Relaxed point defects in In2Si2O7 (P21/c)

Each is one defect in a periodic cell, named by the atoms that it adds and removes. Nearby atoms may have rearranged, and its site needn't be the most stable one. Unless it was free, the lattice is the bulk crystal's, which may come from another functional.

One interstitial In atom (In17O56Si16, charge +3), loosely relaxed in r2SCAN:
89
Lattice="-8.769 0 -5.3274 0 -10.3435 0 -1.274 0 10.7472" pbc="T T T"
O -8.381 -8.163 -3.892
Si -8.33 -3.983 -3.464
O -5.668 -9.825 -3.344
In -6.16 -1.506 -3.191
O -6.155 -7.002 -2.862
O -7.359 -3.229 -2.391
O -4.632 -4.907 -2.283
In -7.269 -8.7 -2.17
O -7.658 -0.404 -2.005
Si -5.201 -6.334 -1.738
O -5.021 -2.118 -1.486
O -3.995 -7.301 -1.283
O -8.76 -7.245 -1.195
Si -3.889 -1.15 -0.827
Si -8.508 -1.028 -0.791
In -6.194 -3.619 -0.609
O -6.101 -5.722 -0.493
O -1.287 -5.699 -0.545
In -1.741 -3.625 -0.514
O -6.48 -8.455 -0.201
O -1.766 -8.462 -0.218
O -4.65 -10.334 -0.024
O -9.122 -10.233 0.134
O -7.642 -2.057 0.148
O -2.93 -1.956 0.21
In -2.923 -6.792 0.473
In -7.636 -6.807 0.576
O -3.508 -4.755 0.563
Si -5.441 -9.204 0.804
Si -0.724 -9.173 0.807
O -8.26 -4.752 0.775
O -5.421 -3.052 1.26
O -0.699 -3.017 1.251
O -4.328 -8.198 1.44
O -9.049 -8.115 1.548
Si -4.242 -4.02 1.788
O -6.31 -9.925 2.006
O -1.59 -9.83 2.042
Si -9.002 -4.032 2.095
In -2.113 -1.511 2.13
In -6.812 -1.615 2.188
O -6.735 -7.057 2.498
O -2.13 -7.013 2.457
O -3.137 -3.301 2.767
O -4.9 -5.062 2.914
O -0.383 -4.991 2.901
O -9.739 -5.129 2.962
O -7.879 -3.289 2.978
In -7.895 -8.796 3.222
In -3.223 -8.765 3.167
O -3.721 -0.47 3.347
O -8.368 -0.507 3.406
Si -1.159 -6.324 3.518
Si -5.754 -6.348 3.557
O -0.979 -1.899 3.903
O -5.572 -2.32 3.968
O -9.317 -7.383 4.194
O -4.584 -7.3 4.157
In -3.861 -3.912 4.608
Si -9.286 -1.168 4.597
Si -4.557 -1.158 4.563
O -6.636 -5.635 4.742
O -2.086 -5.491 4.681
In -0.736 -3.743 4.723
In -7.231 -3.627 4.97
O -2.318 -8.446 5.117
O -7.036 -8.415 5.153
O -5.387 -0.075 5.374
O -10.029 -0.013 5.427
O -3.543 -2.009 5.535
O -8.287 -1.928 5.645
In -8.219 -6.789 5.901
In -3.52 -6.904 5.972
O -8.763 -4.755 6.144
Si -6.064 -9.202 6.187
Si -1.316 -9.17 6.191
O -4.343 -4.961 6.288
O -1.302 -3.065 6.658
O -6.044 -3.023 6.654
O -4.896 -8.277 6.822
O -2.224 -9.918 7.323
Si -5.038 -4.011 7.458
In -2.714 -1.623 7.512
O -2.719 -7.089 7.92
O -3.847 -3.306 8.284
In -3.833 -8.822 8.585
O -4.284 -0.512 8.705
Si -1.705 -6.388 8.979
O -1.618 -2.182 9.285

One interstitial In atom (In17O56Si16, charge +1), loosely relaxed in r2SCAN:
89
Lattice="-8.769 0 -5.3274 0 -10.3435 0 -1.274 0 10.7472" pbc="T T T"
O -7.537 -4.745 -4.562
O -8.371 -8.156 -3.908
O -5.664 -9.839 -3.373
Si -8.381 -4.015 -3.372
In -6.16 -1.53 -3.151
O -6.125 -6.99 -2.863
O -7.32 -3.237 -2.424
In -7.197 -8.744 -2.186
O -4.708 -4.84 -2.158
O -7.68 -0.42 -1.986
Si -5.233 -6.307 -1.696
O -5.056 -2.115 -1.434
O -8.628 -7.433 -1.291
O -4.001 -7.263 -1.271
Si -8.527 -1.08 -0.765
Si -3.925 -1.136 -0.806
O -1.278 -5.669 -0.582
In -6.401 -3.616 -0.556
O -6.163 -5.734 -0.458
In -1.776 -3.611 -0.484
O -1.773 -8.456 -0.211
O -6.467 -8.445 -0.183
O -4.66 -10.331 0.037
O -9.239 -10.312 0.129
O -7.557 -1.931 0.217
O -2.893 -1.901 0.179
In -2.906 -6.772 0.483
O -3.51 -4.76 0.549
In -7.725 -6.78 0.554
O -8.31 -4.636 0.7
Si -5.446 -9.175 0.834
Si -0.723 -9.16 0.812
O -5.472 -3.063 1.232
O -0.727 -3.063 1.288
O -4.319 -8.171 1.445
O -9.064 -8.151 1.501
Si -4.276 -4.008 1.758
O -1.577 -9.833 2.04
O -6.31 -9.874 2.05
Si -8.956 -3.943 2.077
In -6.778 -1.587 2.215
In -2.098 -1.514 2.157
O -2.076 -7.052 2.448
O -6.778 -7.038 2.471
O -3.236 -3.182 2.644
O -4.945 -5.061 2.842
O -0.377 -5.058 2.981
O -7.809 -3.307 3.013
In -7.917 -8.766 3.22
In -3.229 -8.745 3.174
O -3.739 -0.437 3.308
O -8.359 -0.496 3.421
Si -1.045 -6.47 3.539
Si -5.781 -6.308 3.518
O -0.899 -2.013 3.876
O -5.556 -2.25 4.026
O -9.329 -7.322 4.148
O -4.635 -7.288 4.126
Si -9.277 -1.15 4.615
Si -4.581 -1.013 4.575
O -6.702 -5.615 4.688
In -3.962 -3.731 4.714
O -1.808 -6.015 4.903
In -1.359 -3.834 4.871
In -7.25 -3.628 5.027
O -5.56 -10.254 5.151
O -2.45 -8.616 5.166
O -7.122 -8.335 5.183
O -10.003 -10.32 5.426
O -8.278 -1.902 5.664
O -3.621 -1.649 5.691
In -3.515 -6.872 5.92
In -8.275 -6.743 5.911
Si -1.367 -9.223 6.214
Si -6.109 -9.139 6.159
O -4.541 -5.091 6.386
O -6.038 -3.025 6.684
O -4.906 -8.282 6.806
O -1.182 -2.828 6.786
O -2.175 -9.871 7.478
Si -5.078 -4.056 7.518
In -2.74 -1.574 7.596
O -2.733 -7.064 7.901
O -0.99 -5.081 8.189
O -3.848 -3.332 8.284
In -3.84 -8.78 8.577
O -4.356 -0.466 8.711
Si -1.71 -6.33 8.919
O -1.633 -2.161 9.359

One interstitial In atom (In17O56Si16, charge +2, atomic moments summing to 0.8 μB), loosely relaxed in r2SCAN:
89
Lattice="-8.769 0 -5.3274 0 -10.3435 0 -1.274 0 10.7472" pbc="T T T"
O -8.362 -8.169 -3.907
O -5.664 -9.835 -3.362
Si -8.345 -4.009 -3.406
In -6.137 -1.529 -3.163
O -6.139 -7.005 -2.863
O -7.304 -3.242 -2.429
O -4.638 -4.9 -2.254
In -7.225 -8.737 -2.178
O -7.65 -0.427 -1.986
Si -5.204 -6.327 -1.727
O -5.029 -2.142 -1.451
O -8.672 -7.379 -1.254
O -3.989 -7.295 -1.284
Si -3.904 -1.157 -0.813
Si -8.498 -1.075 -0.771
O -1.269 -5.68 -0.602
In -6.339 -3.617 -0.567
O -6.111 -5.728 -0.483
In -1.743 -3.619 -0.496
O -6.463 -8.454 -0.195
O -1.758 -8.469 -0.227
O -4.656 -0.002 0.007
O -9.176 -10.297 0.134
O -7.567 -1.981 0.205
O -2.899 -1.932 0.2
In -7.664 -6.785 0.546
In -2.894 -6.787 0.457
O -3.484 -4.766 0.56
O -8.296 -4.67 0.676
Si -5.433 -9.191 0.815
Si -0.713 -9.17 0.803
O -5.427 -3.061 1.245
O -0.703 -3.051 1.277
O -4.31 -8.183 1.428
O -9.043 -8.132 1.502
Si -4.245 -4.023 1.768
O -6.296 -9.889 2.035
O -1.569 -9.844 2.033
Si -8.949 -3.989 2.061
In -2.091 -1.521 2.144
In -6.776 -1.594 2.201
O -2.054 -7.066 2.408
O -6.759 -7.027 2.475
O -3.177 -3.25 2.717
O -9.708 -5.137 2.86
O -4.911 -5.06 2.882
O -0.368 -5.036 2.953
O -7.816 -3.313 2.984
In -3.211 -8.757 3.147
In -7.9 -8.777 3.208
O -3.723 -0.452 3.311
O -8.346 -0.504 3.413
Si -1.071 -6.436 3.506
Si -5.76 -6.331 3.533
O -0.905 -1.986 3.883
O -5.551 -2.273 4
O -4.613 -7.316 4.123
O -9.317 -7.359 4.162
Si -9.264 -1.159 4.607
Si -4.558 -1.061 4.565
O -6.644 -5.624 4.725
In -3.984 -3.771 4.655
O -1.957 -5.85 4.773
In -1.201 -3.813 4.801
In -7.265 -3.642 5.003
O -2.375 -8.562 5.122
O -7.08 -8.368 5.164
O -5.475 -10.32 5.257
O -9.996 -10.337 5.424
O -3.573 -1.799 5.62
O -8.264 -1.917 5.655
In -3.504 -6.906 5.918
In -8.247 -6.773 5.903
Si -6.089 -9.158 6.174
Si -1.329 -9.206 6.192
O -8.793 -4.763 6.16
O -4.377 -5 6.306
O -6.018 -3.039 6.65
O -1.23 -2.928 6.748
O -4.898 -8.269 6.806
O -2.186 -9.891 7.405
Si -5.031 -4.04 7.476
In -2.72 -1.59 7.569
O -2.715 -7.087 7.888
O -3.836 -3.316 8.287
In -3.829 -8.807 8.57
O -4.321 -0.495 8.709
Si -1.691 -6.364 8.917
O -1.61 -2.174 9.332

O in place of one Si atom (In16O57Si15, charge +2), loosely relaxed in r2SCAN:
88
Lattice="-8.769 0 -5.3274 0 -10.3435 0 -1.274 0 10.7472" pbc="T T T"
O -8.403 -8.233 -3.843
O -8.324 -4.015 -3.498
O -5.595 -9.882 -3.32
In -6.173 -1.562 -3.232
O -6.144 -7.087 -2.875
O -7.41 -3.339 -2.623
In -7.166 -8.856 -2.216
O -8.717 -5.972 -2.08
O -7.759 -0.533 -2.079
Si -5.123 -6.327 -1.865
O -5.114 -2.197 -1.433
O -4 -7.328 -1.256
O -8.563 -7.235 -1.222
Si -8.643 -1.151 -0.837
Si -3.938 -1.225 -0.801
O -1.296 -5.667 -0.645
O -5.973 -5.641 -0.629
In -1.778 -3.646 -0.529
In -6.501 -3.619 -0.425
O -6.508 -8.489 -0.219
O -1.769 -8.43 -0.206
O -9.346 -10.24 -0.107
O -4.703 -0.076 0.037
O -0.021 -0.02 0.013
O -2.882 -1.964 0.236
O -7.624 -1.898 0.19
In -2.923 -6.758 0.501
In -7.446 -6.705 0.627
O -8.095 -4.702 0.729
O -3.405 -4.723 0.714
Si -5.476 -9.233 0.797
Si -0.77 -9.198 0.826
O -0.471 -3.071 1.242
O -5.391 -3.014 1.284
O -4.385 -8.182 1.389
O -8.961 -8.141 1.434
Si -8.981 -3.992 1.923
Si -4.272 -4.014 1.918
O -6.323 -9.872 2.049
O -1.674 -9.858 2.024
In -6.829 -1.564 2.195
In -2.177 -1.531 2.236
O -2.234 -7.087 2.539
O -6.785 -7.07 2.576
O -5.061 -5.118 2.795
O -3.21 -3.273 2.91
O -7.948 -3.24 2.93
In -3.407 -8.787 3.139
In -7.938 -8.76 3.243
O -8.521 -0.442 3.318
O -3.727 -0.465 3.38
Si -5.804 -6.294 3.607
Si -1.399 -6.691 3.851
O -5.705 -2.137 3.938
O -1.028 -2.136 3.913
O -9.34 -7.311 4.172
O -4.662 -7.297 4.207
Si -9.304 -1.152 4.579
Si -4.602 -1.146 4.589
O -6.716 -5.613 4.806
O -2.109 -8.133 4.916
O -2.02 -5.618 4.875
In -2.448 -3.552 4.9
In -7.069 -3.528 4.866
O -7.149 -8.417 5.221
O -5.345 -10.276 5.321
O -8.214 -1.85 5.554
O -3.585 -1.875 5.618
In -8.336 -6.766 5.974
In -3.661 -6.656 5.988
O -4.117 -4.621 6.033
Si -1.309 -9.092 6.075
O -8.792 -4.614 6.084
Si -6.077 -9.148 6.191
O -1.322 -2.983 6.618
O -6.067 -2.967 6.66
O -4.936 -8.173 6.818
O -2.342 -9.783 7.132
Si -4.938 -3.953 7.281
In -2.724 -1.536 7.559
O -2.716 -7.084 7.844
O -5.662 -5.154 8.072
O -0.985 -5.132 8.079
O -3.893 -3.235 8.291
In -3.869 -8.775 8.573
O -4.324 -0.492 8.764
Si -1.704 -6.329 8.872
O -1.674 -2.161 9.325

O in place of one Si atom (In16O57Si15, charge -2), loosely relaxed in r2SCAN:
88
Lattice="-8.769 0 -5.3274 0 -10.3435 0 -1.274 0 10.7472" pbc="T T T"
O -8.424 -8.328 -3.909
O -5.645 -9.823 -3.277
In -6.098 -1.537 -3.151
O -6.22 -7.01 -2.909
O -8.511 -3.616 -2.921
In -7.291 -8.749 -2.179
O -7.379 -2.98 -2.248
O -7.77 -0.426 -1.953
Si -5.136 -6.334 -1.898
O -5.035 -2.201 -1.373
O -4.045 -7.367 -1.268
O -8.69 -7.3 -1.268
O -1.455 -5.711 -0.879
Si -3.853 -1.279 -0.711
Si -8.609 -1.122 -0.729
O -5.962 -5.644 -0.647
In -6.445 -3.597 -0.389
O -6.485 -8.506 -0.199
O -1.831 -8.464 -0.219
In -1.137 -3.786 -0.167
O -0.118 -0.048 -0.049
O -9.299 -10.273 0.106
O -4.659 -0.133 0.135
O -2.766 -2.007 0.261
O -7.577 -1.866 0.296
In -7.629 -6.77 0.502
In -2.923 -6.762 0.508
O -8.086 -4.69 0.638
Si -5.458 -9.247 0.824
Si -0.832 -9.238 0.804
O -3.222 -4.709 0.778
O -5.319 -3.036 1.31
O -4.368 -8.213 1.413
O -9.038 -8.151 1.503
O -0.442 -2.662 1.546
Si -8.949 -4.029 1.877
Si -4.183 -4.04 1.913
O -1.703 -9.893 2.019
O -0.379 -5.729 1.952
O -6.327 -9.858 2.077
In -6.799 -1.561 2.264
In -2.164 -1.549 2.285
O -2.223 -7.248 2.504
O -6.839 -7.007 2.514
O -4.955 -5.229 2.666
O -7.902 -3.299 2.866
O -3.241 -3.252 2.977
In -3.343 -8.818 3.216
Si -1.038 -6.391 3.243
In -7.952 -8.689 3.298
O -3.786 -0.498 3.416
O -8.442 -0.422 3.388
Si -5.787 -6.298 3.545
O -5.753 -2.17 4.009
O -4.688 -7.362 4.13
O -1.075 -2.03 4.075
O -9.43 -7.333 4.171
O -1.846 -5.569 4.451
Si -4.646 -1.172 4.649
Si -9.247 -1.128 4.626
O -6.515 -5.585 4.791
In -7.239 -3.628 4.924
In -2.385 -3.579 4.906
O -2.418 -8.464 5.177
O -7.223 -8.367 5.245
O -9.052 -4.587 5.299
O -5.423 -10.307 5.38
O -8.158 -1.764 5.635
O -3.598 -1.886 5.661
In -3.539 -6.743 5.808
In -8.769 -6.479 6.102
O -3.94 -4.696 6.075
Si -1.386 -9.173 6.221
Si -6.156 -9.106 6.194
O -1.309 -3.004 6.646
O -6.041 -3.062 6.675
O -4.971 -8.169 6.795
Si -4.846 -4.004 7.288
O -2.254 -9.911 7.407
O -2.717 -7.174 7.742
In -2.741 -1.629 7.663
O -0.973 -5.267 7.86
O -5.61 -5.203 8.051
O -3.841 -3.277 8.318
In -3.907 -8.794 8.538
Si -1.731 -6.369 8.76
O -4.335 -0.505 8.817
O -1.53 -2.219 9.358

O in place of one Si atom (In16O57Si15, charge -4), loosely relaxed in r2SCAN:
88
Lattice="-8.769 0 -5.3274 0 -10.3435 0 -1.274 0 10.7472" pbc="T T T"
O -8.405 -8.113 -3.915
O -8.93 -5.08 -3.611
O -5.658 -9.88 -3.311
In -6.311 -1.654 -3.091
O -6.181 -6.999 -2.907
In -7.285 -8.712 -2.194
O -7.809 -0.337 -2.033
Si -5.116 -6.33 -1.867
O -7.61 -2.752 -1.879
O -5.014 -2.156 -1.419
O -4.045 -7.392 -1.261
O -8.667 -7.225 -1.256
Si -8.503 -1.373 -0.924
O -1.397 -5.651 -0.832
Si -3.878 -1.241 -0.729
O -5.939 -5.65 -0.628
In -6.457 -3.57 -0.397
O -6.474 -8.456 -0.188
O -1.82 -8.353 -0.215
O -9.299 -0.074 -0.052
In -0.815 -3.828 0.071
O -4.675 -0.04 0.057
O -2.924 -2.002 0.304
O -7.618 -1.842 0.395
In -2.938 -6.702 0.483
In -7.617 -6.794 0.566
O -8.084 -4.753 0.657
Si -5.455 -9.217 0.839
Si -0.767 -9.087 0.781
O -3.299 -4.721 0.786
O -0.303 -2.009 0.979
O -5.393 -3.07 1.329
O -9.028 -8.269 1.44
O -4.342 -8.181 1.43
Si -8.959 -4.07 1.863
Si -4.238 -4.034 1.915
O -1.634 -9.777 1.978
O -6.322 -9.834 2.082
In -2.034 -1.532 2.137
In -6.968 -1.513 2.328
O -2.116 -7.069 2.517
O -6.857 -7.082 2.563
O -4.997 -5.23 2.714
O -7.905 -3.37 2.861
O -3.265 -3.247 2.942
O -0.745 -4.844 3.05
In -3.228 -8.788 3.172
In -8.052 -8.836 3.297
O -3.732 -0.473 3.339
O -8.51 -0.52 3.489
Si -5.775 -6.367 3.552
Si -1.163 -6.323 3.592
O -5.717 -2.153 3.949
O -1.174 -2.059 3.968
O -9.406 -7.352 4.126
O -4.648 -7.402 4.117
Si -4.59 -1.152 4.561
O -6.496 -5.68 4.831
In -2.425 -3.6 4.85
O -1.997 -5.75 4.881
In -7.134 -3.593 4.867
Si -9.458 -1.261 4.943
O -2.386 -8.508 5.128
O -7.194 -8.383 5.235
O -8.875 -4.668 5.208
O -5.38 -10.298 5.308
O -3.607 -1.895 5.608
O -8.028 -1.727 5.604
In -3.602 -6.787 5.887
In -8.401 -6.553 5.903
O -4.062 -4.702 6.015
Si -1.333 -9.32 6.091
Si -6.151 -9.183 6.187
O -1.313 -3.071 6.582
O -6.157 -3.154 6.7
O -4.981 -8.224 6.805
O -2.251 -9.956 7.311
Si -4.887 -4.004 7.26
In -2.69 -1.658 7.631
O -2.754 -7.168 7.809
O -0.989 -5.299 7.851
O -5.546 -5.237 8.082
O -3.893 -3.219 8.214
In -3.871 -8.815 8.551
Si -1.736 -6.359 8.793
O -4.267 -0.48 8.849
O -1.536 -2.277 9.29
O -1.283 -10.114 10.563

O in place of one Si atom (In16O57Si15, charge +3, atomic moments summing to 0.9 μB), loosely relaxed in r2SCAN:
88
Lattice="-8.769 0 -5.3274 0 -10.3435 0 -1.274 0 10.7472" pbc="T T T"
O -8.769 -10.338 -5.289
O -8.418 -8.205 -3.798
O -8.304 -4.037 -3.547
O -5.588 -9.906 -3.344
In -6.184 -1.597 -3.23
O -6.167 -7.072 -2.865
O -7.41 -3.398 -2.65
In -7.115 -8.89 -2.243
O -7.741 -0.556 -2.081
O -8.77 -5.93 -2.004
Si -5.118 -6.327 -1.867
O -5.101 -2.209 -1.437
O -3.999 -7.331 -1.259
O -8.61 -7.147 -1.239
Si -8.636 -1.163 -0.84
Si -3.933 -1.222 -0.814
O -1.3 -5.658 -0.646
O -5.97 -5.639 -0.63
In -1.781 -3.634 -0.538
In -6.456 -3.607 -0.405
O -6.527 -8.463 -0.246
O -1.767 -8.419 -0.184
O -9.31 -10.234 -0.106
O -4.709 -0.056 -0.009
O -2.88 -1.951 0.232
O -7.619 -1.916 0.185
In -2.923 -6.743 0.494
In -7.4 -6.687 0.663
O -8.097 -4.706 0.711
O -3.405 -4.714 0.717
Si -5.489 -9.227 0.761
Si -0.773 -9.189 0.851
O -0.44 -3.092 1.219
O -5.377 -3.004 1.306
O -4.411 -8.165 1.362
O -8.949 -8.115 1.398
Si -8.981 -3.996 1.916
Si -4.264 -4.017 1.93
O -6.335 -9.864 2.014
O -1.683 -9.852 2.04
In -6.832 -1.554 2.192
In -2.184 -1.528 2.234
O -6.771 -7.083 2.601
O -2.228 -7.099 2.552
O -5.052 -5.132 2.792
O -3.207 -3.275 2.921
O -7.941 -3.239 2.911
In -3.458 -8.8 3.111
In -7.949 -8.763 3.234
O -8.504 -0.437 3.334
O -3.745 -0.481 3.358
Si -5.786 -6.296 3.624
Si -1.513 -6.77 3.941
O -5.719 -2.132 3.942
O -1.027 -2.135 3.904
O -9.346 -7.318 4.173
O -4.645 -7.301 4.223
Si -4.602 -1.157 4.586
Si -9.313 -1.134 4.588
O -6.701 -5.619 4.817
In -7.07 -3.538 4.848
O -2.11 -8.153 4.911
O -2.052 -5.626 4.909
In -2.446 -3.55 4.904
O -7.141 -8.421 5.212
O -5.319 -10.275 5.317
O -8.233 -1.87 5.551
O -3.577 -1.873 5.612
In -8.31 -6.77 5.956
In -3.719 -6.638 6.044
O -4.124 -4.601 6.03
Si -1.294 -9.099 6.071
O -8.79 -4.628 6.064
Si -6.069 -9.161 6.177
O -1.322 -2.989 6.613
O -6.072 -2.972 6.652
O -4.947 -8.187 6.838
O -2.308 -9.78 7.145
Si -4.94 -3.944 7.286
In -2.722 -1.526 7.55
O -2.72 -7.086 7.859
O -5.661 -5.153 8.07
O -0.967 -5.139 8.079
O -3.893 -3.223 8.29
In -3.85 -8.78 8.589
O -4.32 -0.49 8.746
Si -1.702 -6.322 8.876
O -1.682 -2.133 9.321

O in place of one Si atom (In16O57Si15, charge +1, atomic moments summing to 0.9 μB), loosely relaxed in r2SCAN:
88
Lattice="-8.769 0 -5.3274 0 -10.3435 0 -1.274 0 10.7472" pbc="T T T"
O -8.406 -8.218 -3.862
O -5.607 -9.881 -3.325
O -8.508 -3.837 -3.262
In -6.19 -1.571 -3.208
O -6.15 -7.062 -2.889
O -7.505 -3.202 -2.487
In -7.173 -8.831 -2.237
O -8.724 -5.937 -2.075
O -7.764 -0.499 -2.049
Si -5.121 -6.33 -1.868
O -5.113 -2.19 -1.421
O -4.021 -7.357 -1.258
O -8.557 -7.215 -1.227
Si -3.919 -1.237 -0.8
Si -8.637 -1.135 -0.807
O -1.369 -5.692 -0.742
O -5.957 -5.638 -0.624
In -1.645 -3.645 -0.466
In -6.523 -3.605 -0.439
O -6.503 -8.492 -0.225
O -1.798 -8.439 -0.202
O -9.318 -10.219 -0.07
O -0.03 -10.338 -0.011
O -4.684 -0.081 0.04
O -2.867 -1.961 0.232
O -7.617 -1.878 0.225
In -2.932 -6.747 0.486
In -7.438 -6.704 0.621
O -8.103 -4.703 0.703
O -3.322 -4.695 0.714
Si -5.472 -9.243 0.79
Si -0.775 -9.184 0.821
O -5.388 -3.05 1.289
O -4.385 -8.188 1.385
O -8.955 -8.119 1.433
O -0.54 -2.891 1.356
Si -8.979 -4.007 1.915
Si -4.235 -4.026 1.901
O -6.323 -9.884 2.04
O -1.663 -9.862 2.029
In -6.817 -1.589 2.23
In -2.159 -1.549 2.24
O -2.21 -7.107 2.516
O -6.787 -7.071 2.576
O -4.964 -5.235 2.679
O -7.939 -3.277 2.923
O -3.233 -3.274 2.942
In -3.371 -8.822 3.117
In -7.941 -8.762 3.24
O -8.5 -0.446 3.329
O -3.747 -0.496 3.375
Si -5.731 -6.336 3.566
Si -1.399 -6.689 3.838
O -5.735 -2.174 3.981
O -1.06 -2.093 3.983
O -9.375 -7.36 4.135
O -4.617 -7.373 4.168
Si -4.627 -1.167 4.597
Si -9.288 -1.137 4.596
O -6.505 -5.639 4.814
O -2.058 -5.621 4.842
O -2.088 -8.136 4.902
In -7.178 -3.613 4.925
In -2.448 -3.545 4.922
O -7.17 -8.406 5.22
O -5.37 -10.279 5.306
O -3.603 -1.868 5.641
O -8.208 -1.822 5.578
O -8.88 -4.719 5.656
In -8.337 -6.698 5.929
In -3.698 -6.648 5.967
Si -1.305 -9.072 6.082
O -4.058 -4.6 6.095
Si -6.098 -9.149 6.18
O -1.324 -2.984 6.64
O -6.095 -3.008 6.695
O -4.952 -8.176 6.804
O -2.334 -9.784 7.135
Si -4.922 -3.943 7.32
In -2.723 -1.536 7.58
O -2.711 -7.122 7.787
O -0.983 -5.176 8.025
O -5.618 -5.173 8.093
O -3.898 -3.207 8.344
In -3.874 -8.774 8.56
Si -1.714 -6.357 8.831
O -4.323 -0.486 8.757
O -1.641 -2.159 9.332

O in place of one Si atom (In16O57Si15, charge -1, atomic moments summing to 0.9 μB), loosely relaxed in r2SCAN:
88
Lattice="-8.769 0 -5.3274 0 -10.3435 0 -1.274 0 10.7472" pbc="T T T"
O -8.439 -8.243 -3.903
O -5.666 -9.825 -3.277
In -6.11 -1.55 -3.157
O -6.212 -7.022 -2.914
O -8.669 -3.526 -2.672
O -7.261 -3.399 -2.548
In -7.3 -8.768 -2.193
O -7.769 -0.518 -2.001
Si -5.136 -6.348 -1.899
O -5.059 -2.216 -1.386
O -4.047 -7.387 -1.277
O -8.693 -7.319 -1.247
O -1.448 -5.736 -0.848
Si -3.855 -1.299 -0.729
Si -8.639 -1.104 -0.735
O -5.953 -5.669 -0.633
In -6.444 -3.628 -0.407
O -6.47 -8.533 -0.222
O -1.83 -8.474 -0.23
In -1.199 -3.773 -0.241
O -0.066 -0.02 -0.004
O -9.228 -10.215 0.098
O -4.635 -0.157 0.139
O -2.751 -2.029 0.246
O -7.608 -1.924 0.228
In -7.605 -6.786 0.506
In -2.95 -6.771 0.481
O -8.089 -4.704 0.639
Si -5.446 -9.268 0.814
Si -0.814 -9.201 0.806
O -3.25 -4.725 0.786
O -5.323 -3.027 1.287
O -4.357 -8.227 1.414
O -9.038 -8.125 1.516
O -0.405 -2.75 1.608
Si -8.959 -4.033 1.869
Si -4.2 -4.033 1.918
O -6.335 -9.881 2.05
O -1.678 -9.866 2.03
O -0.275 -5.597 2.079
In -6.805 -1.579 2.236
In -2.221 -1.506 2.271
O -2.16 -7.183 2.468
O -6.811 -7.023 2.512
O -4.996 -5.166 2.728
O -7.916 -3.293 2.861
O -3.232 -3.236 2.957
In -3.306 -8.768 3.21
In -7.939 -8.701 3.285
Si -1.018 -6.36 3.305
O -3.8 -0.458 3.415
O -8.445 -0.425 3.376
Si -5.797 -6.291 3.562
O -5.753 -2.169 3.993
O -4.667 -7.328 4.133
O -1.145 -1.955 4.076
O -9.409 -7.332 4.164
O -1.839 -5.546 4.489
Si -4.661 -1.155 4.639
Si -9.239 -1.108 4.63
O -6.586 -5.617 4.807
In -7.248 -3.615 4.925
In -2.434 -3.562 4.913
O -7.222 -8.358 5.247
O -2.402 -8.445 5.168
O -5.453 -10.313 5.381
O -9.072 -4.56 5.361
O -8.157 -1.76 5.635
O -3.617 -1.873 5.657
In -3.544 -6.739 5.835
In -8.622 -6.484 6.03
O -3.962 -4.692 6.08
Si -6.163 -9.108 6.2
Si -1.371 -9.15 6.218
O -1.316 -2.999 6.635
O -6.041 -3.057 6.685
O -4.97 -8.18 6.795
Si -4.853 -4.003 7.304
O -2.245 -9.913 7.384
In -2.74 -1.626 7.651
O -2.716 -7.177 7.753
O -0.993 -5.242 7.891
O -5.609 -5.203 8.069
O -3.832 -3.286 8.337
In -3.902 -8.808 8.533
Si -1.727 -6.377 8.77
O -4.342 -0.525 8.798
O -1.548 -2.187 9.382

O in place of one Si atom (In16O57Si15, charge -3, atomic moments summing to 0.9 μB), loosely relaxed in r2SCAN:
88
Lattice="-8.769 0 -5.3274 0 -10.3435 0 -1.274 0 10.7472" pbc="T T T"
O -8.396 -8.119 -3.903
O -5.639 -9.891 -3.298
In -6.309 -1.654 -3.071
O -6.156 -7.033 -2.885
In -7.275 -8.728 -2.178
O -7.814 -0.352 -2.035
O -7.604 -2.759 -1.856
Si -5.116 -6.342 -1.842
O -5.026 -2.16 -1.41
O -8.635 -7.162 -1.28
O -4.033 -7.395 -1.242
O -1.427 -5.637 -0.865
Si -8.493 -1.37 -0.895
Si -3.905 -1.208 -0.758
O -5.955 -5.654 -0.614
In -6.465 -3.572 -0.368
In -1.466 -3.599 -0.272
O -6.479 -8.46 -0.174
O -1.796 -8.35 -0.221
O -9.289 -0.061 -0.047
O -4.664 -0.016 0.044
O -2.958 -2.001 0.282
O -7.613 -1.842 0.424
In -2.928 -6.704 0.483
In -7.599 -6.782 0.574
O -8.09 -4.742 0.688
O -3.366 -4.689 0.684
Si -0.757 -9.094 0.786
Si -5.454 -9.213 0.852
O -0.4 -2.099 0.887
O -9.005 -8.255 1.437
O -4.329 -8.187 1.442
O -0.606 -5.067 1.408
O -5.404 -3.042 1.354
Si -8.953 -4.058 1.904
Si -4.241 -4.018 1.898
O -1.639 -9.781 1.977
O -6.303 -9.86 2.092
In -1.988 -1.534 2.157
In -6.952 -1.542 2.366
O -2.111 -7.05 2.496
O -6.833 -7.1 2.562
O -4.956 -5.254 2.665
O -0.678 -4.84 2.801
O -7.909 -3.392 2.943
O -3.208 -3.278 2.902
In -3.221 -8.798 3.174
In -8.034 -8.869 3.28
O -3.703 -0.497 3.365
Si -5.744 -6.367 3.524
Si -1.128 -6.295 3.533
O -8.505 -0.549 3.5
O -5.704 -2.187 3.989
O -1.163 -2.069 4
O -9.395 -7.36 4.13
O -4.613 -7.381 4.123
Si -4.586 -1.167 4.576
O -6.483 -5.658 4.784
O -1.952 -5.667 4.791
In -2.433 -3.574 4.868
In -7.155 -3.612 4.964
Si -9.491 -1.309 4.966
O -2.337 -8.46 5.102
O -7.153 -8.418 5.225
O -5.35 -10.304 5.321
O -8.82 -4.722 5.631
O -3.605 -1.911 5.636
O -8.06 -1.765 5.643
In -3.555 -6.778 5.872
In -8.281 -6.67 5.872
Si -1.314 -9.294 6.084
O -4.002 -4.703 6.093
Si -6.117 -9.199 6.208
O -1.307 -3.065 6.607
O -6.081 -3.112 6.741
O -4.957 -8.216 6.807
O -2.251 -9.926 7.29
Si -4.858 -4.011 7.324
In -2.68 -1.622 7.588
O -2.717 -7.173 7.789
O -0.966 -5.271 7.929
O -5.551 -5.228 8.126
O -3.843 -3.251 8.324
In -3.86 -8.807 8.55
Si -1.73 -6.367 8.806
O -4.256 -0.486 8.831
O -1.55 -2.268 9.231
O -1.278 -10.147 10.594
